Relaxed structures: R-3 BaSnF6(11-20) on P-3m1 CaMg2As2(0001)

3 cells of BaSnF6(11-20) on 6 of CaMg2As2(0001), with [0001] along [1-100]; the film is strained by +2.6% and +2.6% in the plane and −1.3% along its normal. The learned potential PET-MAD placed the film on the substrate, for up to three pairs of terminations. DFT then relaxed up to 6 Å on each side of the interface, with the rest of the substrate held and the rest of the film rigid, and the same atoms of each slab alone.

The interface (36 As, 15 Ba, 18 Ca, 90 F, 36 Mg and 15 Sn atoms), relaxed in r2SCAN+rVV10:
210
Lattice="0 7.5092 0 -13.0063 0 0 0 0 51.84" pbc="T T F"
Mg -10.841 1.256 6.7
Mg -6.506 1.256 6.7
Mg -2.171 1.256 6.7
Mg -8.674 5.011 6.7
Mg -4.338 5.011 6.7
Mg -0.003 5.011 6.7
As -8.673 2.506 7.319
As -4.337 2.506 7.319
As -0.002 2.506 7.319
As -10.84 6.261 7.319
As -6.505 6.261 7.319
As -2.17 6.261 7.319
Ca -13.003 0.004 9.154
Ca -8.667 0.004 9.154
Ca -4.332 0.004 9.154
Ca -10.835 3.759 9.154
Ca -6.5 3.759 9.154
Ca -2.164 3.759 9.154
As -10.838 1.251 10.901
As -6.503 1.251 10.901
As -2.167 1.251 10.901
As -8.671 5.006 10.901
As -4.335 5.006 10.901
As 0 5.006 10.901
Mg -8.671 2.503 11.72
Mg -4.335 2.503 11.72
Mg 0 2.503 11.72
Mg -10.839 6.258 11.72
Mg -6.503 6.258 11.72
Mg -2.168 6.258 11.72
Mg -10.839 1.252 13.622
Mg -6.503 1.252 13.622
Mg -2.168 1.252 13.622
Mg -8.671 5.006 13.622
Mg -4.335 5.006 13.622
Mg 0 5.006 13.622
As -8.671 2.503 14.44
As -4.335 2.503 14.44
As 0 2.503 14.44
As -10.839 6.258 14.44
As -6.503 6.258 14.44
As -2.168 6.258 14.44
Ca -8.671 0 16.22
Ca -4.335 0 16.22
Ca 0 0 16.22
Ca -10.839 3.755 16.22
Ca -6.503 3.755 16.22
Ca -2.168 3.755 16.22
As -10.839 1.252 18
As -6.503 1.252 18
As -2.168 1.252 18
As -8.671 5.006 18
As -4.335 5.006 18
As 0 5.006 18
Mg -8.671 2.503 18.819
Mg -4.335 2.503 18.819
Mg 0 2.503 18.819
Mg -10.839 6.258 18.819
Mg -6.503 6.258 18.819
Mg -2.168 6.258 18.819
Mg -10.839 1.252 20.721
Mg -6.503 1.252 20.721
Mg -2.168 1.252 20.721
Mg -8.671 5.006 20.721
Mg -4.335 5.006 20.721
Mg 0 5.006 20.721
As -0.002 2.491 21.523
As -10.836 6.263 21.522
As -2.163 6.261 21.503
As -8.649 2.493 21.561
As -4.356 2.488 21.553
As -6.504 6.287 21.57
Ca -4.2 0.001 23.324
Ca -10.802 3.747 23.29
Ca -2.197 3.733 23.263
Ca -6.499 3.837 23.321
Ca -0.015 7.49 23.299
Ca -8.768 0.001 23.353
As -12.999 4.959 24.89
As -4.271 5.046 24.884
As -8.669 5.067 25.04
As -10.852 1.29 25.177
As -2.22 1.181 25.268
As -6.532 1.35 25.498
Mg -0.052 2.502 25.591
Mg -6.425 6.19 25.719
Mg -2.093 6.133 25.825
Mg -10.893 6.217 25.792
Mg -8.777 2.687 26.031
Mg -4.205 2.828 26.19
F -6.197 6.562 27.552
F -2.78 3.142 27.674
F -5.409 3.189 27.727
F -11.245 5.66 27.677
F -1.647 5.831 27.825
F -8.489 2.937 27.972
F -9.741 0.528 28.218
Sn -6.478 1.268 28.169
F -4.621 0.812 28.781
F -12.337 0.56 28.868
F -3.984 5.491 28.931
Ba -2.134 0.72 29.11
Ba -10.85 2.987 29.146
Sn -2.366 4.436 29.106
F -0.7 3.336 29.221
Sn -10.83 6.807 29.247
Ba -6.722 4.91 29.287
F -7.391 0.075 29.542
F -9.443 5.418 29.572
F -6.502 2.401 29.888
F -3.222 3.107 30.312
F -12.009 5.587 30.254
F -1.759 5.634 30.546
F -10.385 0.48 30.77
F -9.104 3.055 31.229
F -0.51 0.529 31.282
F -4.876 5.367 31.372
F -3.354 0.426 31.621
F -11.974 2.937 31.641
F -7.637 5.48 31.745
F -5.904 0.42 32.353
F -1.541 2.952 32.38
F -10.253 5.433 32.378
Ba -8.617 0.471 32.718
Ba -0.071 5.491 32.746
Sn -0.046 1.72 32.779
Ba -4.365 2.933 32.755
Sn -8.75 4.226 32.786
Sn -4.404 6.705 32.756
F -11.59 0.457 33.151
F -7.254 2.96 33.151
F -2.919 5.463 33.151
F -1.155 0.485 33.859
F -9.826 2.988 33.859
F -5.49 5.491 33.859
F -3.987 0.457 34.255
F -12.658 2.96 34.255
F -8.322 5.463 34.255
F -6.971 0.481 34.88
F -2.635 2.984 34.88
F -11.306 5.487 34.88
F -9.806 0.456 35.272
F -5.471 2.959 35.272
F -1.136 5.462 35.272
F -12.379 0.474 35.983
F -8.044 2.977 35.983
F -3.708 5.48 35.983
Ba -2.224 0.469 36.374
Sn -6.562 1.72 36.374
Ba -10.895 2.973 36.374
Sn -2.227 4.224 36.374
Ba -6.56 5.476 36.374
Sn -10.898 6.727 36.374
F -5.087 0.457 36.765
F -0.751 2.96 36.765
F -9.422 5.463 36.765
F -7.658 0.485 37.473
F -3.323 2.988 37.473
F -11.994 5.491 37.473
F -10.49 0.457 37.869
F -6.154 2.96 37.869
F -1.819 5.463 37.869
F -0.468 0.481 38.494
F -9.139 2.984 38.494
F -4.803 5.487 38.494
F -3.303 0.456 38.886
F -11.974 2.959 38.886
F -7.639 5.462 38.886
F -5.876 0.474 39.596
F -1.541 2.977 39.596
F -10.211 5.48 39.596
Ba -8.716 0.476 40.049
Sn -0.06 1.723 39.972
Ba -4.38 2.979 40.049
Sn -8.731 4.226 39.972
Ba -0.045 5.482 40.049
Sn -4.395 6.729 39.972
F -11.581 0.492 40.389
F -7.245 2.995 40.389
F -2.91 5.498 40.389
F -1.165 0.501 41.078
F -9.835 3.004 41.078
F -5.5 5.507 41.078
F -3.958 0.433 41.475
F -12.628 2.936 41.475
F -8.293 5.439 41.475
F -6.946 0.481 42.227
F -2.611 2.984 42.227
F -11.281 5.487 42.227
F -9.883 0.415 42.513
F -5.547 2.918 42.513
F -1.212 5.421 42.513
F -12.511 0.275 43.393
F -8.176 2.778 43.393
F -3.84 5.281 43.393
Ba -2.245 0.46 43.55
Ba -10.916 2.963 43.55
Ba -6.581 5.466 43.55
Sn -6.523 1.705 43.761
Sn -2.187 4.208 43.761
Sn -10.858 6.711 43.761
F -4.903 0.577 44.079
F -0.568 3.08 44.079
F -9.239 5.583 44.079
F -7.394 0.325 44.843
F -3.058 2.828 44.843
F -11.729 5.331 44.843
F -10.528 0.629 45.069
F -6.192 3.132 45.069
F -1.857 5.636 45.069

The strained slab of R-3 BaSnF6(11-20) alone (15 Ba, 90 F and 15 Sn atoms), relaxed in r2SCAN+rVV10:
120
Lattice="0 7.5092 0 -13.0063 0 0 0 0 30.72" pbc="T T F"
F -6.924 0.353 6.692
F -2.588 2.856 6.692
F -11.258 5.36 6.691
F -10.053 0.643 6.922
F -5.716 3.145 6.923
F -1.38 5.647 6.922
F -12.546 0.382 7.692
F -8.21 2.886 7.693
F -3.874 5.389 7.692
Sn -6.588 1.77 8.004
Sn -2.252 4.272 8.004
Sn -10.924 6.776 8.004
Ba -2.197 0.518 8.194
Ba -10.868 3.022 8.194
Ba -6.533 5.525 8.194
F -4.938 0.694 8.354
F -0.602 3.197 8.354
F -9.272 5.701 8.354
F -7.564 0.552 9.24
F -3.229 3.055 9.24
F -11.899 5.558 9.24
F -10.498 0.493 9.527
F -6.162 2.996 9.527
F -1.827 5.499 9.527
F -0.488 0.54 10.263
F -9.159 3.043 10.263
F -4.823 5.546 10.263
F -3.274 0.461 10.658
F -11.944 2.964 10.659
F -7.609 5.467 10.658
F -5.866 0.475 11.354
F -1.53 2.978 11.354
F -10.201 5.481 11.354
Ba -8.73 0.495 11.7
Ba -4.395 2.998 11.7
Ba -0.059 5.501 11.7
Sn -0.044 1.749 11.767
Sn -8.715 4.252 11.767
Sn -4.38 6.755 11.767
F -11.576 0.49 12.138
F -7.241 2.993 12.138
F -2.905 5.496 12.138
F -1.141 0.518 12.846
F -9.812 3.021 12.846
F -5.477 5.524 12.846
F -3.973 0.49 13.242
F -12.644 2.993 13.242
F -8.309 5.496 13.242
F -6.957 0.514 13.867
F -2.622 3.017 13.867
F -11.293 5.52 13.867
F -9.793 0.488 14.259
F -5.457 2.992 14.259
F -1.122 5.495 14.259
F -12.366 0.507 14.969
F -8.03 3.01 14.969
F -3.695 5.513 14.969
Ba -2.211 0.502 15.361
Sn -6.548 1.753 15.361
Ba -10.882 3.006 15.361
Sn -2.213 4.257 15.361
Ba -6.546 5.509 15.361
Sn -10.884 6.76 15.361
F -5.073 0.49 15.752
F -0.738 2.993 15.752
F -9.408 5.496 15.752
F -7.645 0.518 16.46
F -3.309 3.021 16.46
F -11.98 5.524 16.46
F -10.476 0.49 16.855
F -6.141 2.993 16.855
F -1.805 5.496 16.855
F -0.454 0.514 17.481
F -9.125 3.017 17.481
F -4.79 5.52 17.481
F -3.29 0.488 17.873
F -11.961 2.992 17.873
F -7.625 5.495 17.873
F -5.862 0.507 18.583
F -1.527 3.01 18.583
F -10.198 5.513 18.583
Ba -8.702 0.509 19.036
Sn -0.046 1.756 18.959
Ba -4.367 3.012 19.036
Sn -8.717 4.259 18.959
Ba -0.031 5.515 19.036
Sn -4.382 6.762 18.959
F -11.567 0.525 19.376
F -7.232 3.028 19.376
F -2.896 5.531 19.376
F -1.151 0.534 20.065
F -9.822 3.037 20.065
F -5.486 5.54 20.065
F -3.944 0.466 20.462
F -12.615 2.969 20.462
F -8.279 5.472 20.462
F -6.932 0.514 21.214
F -2.597 3.017 21.214
F -11.268 5.521 21.214
F -9.869 0.448 21.5
F -5.534 2.951 21.5
F -1.198 5.454 21.5
F -12.498 0.308 22.38
F -8.162 2.811 22.38
F -3.827 5.314 22.38
Ba -2.232 0.493 22.537
Ba -10.902 2.996 22.537
Ba -6.567 5.499 22.537
Sn -6.509 1.738 22.748
Sn -2.174 4.241 22.748
Sn -10.845 6.744 22.748
F -4.889 0.61 23.066
F -0.554 3.113 23.066
F -9.225 5.616 23.066
F -7.38 0.358 23.83
F -3.045 2.861 23.83
F -11.716 5.364 23.83
F -10.514 0.662 24.056
F -6.179 3.165 24.056
F -1.843 5.668 24.056
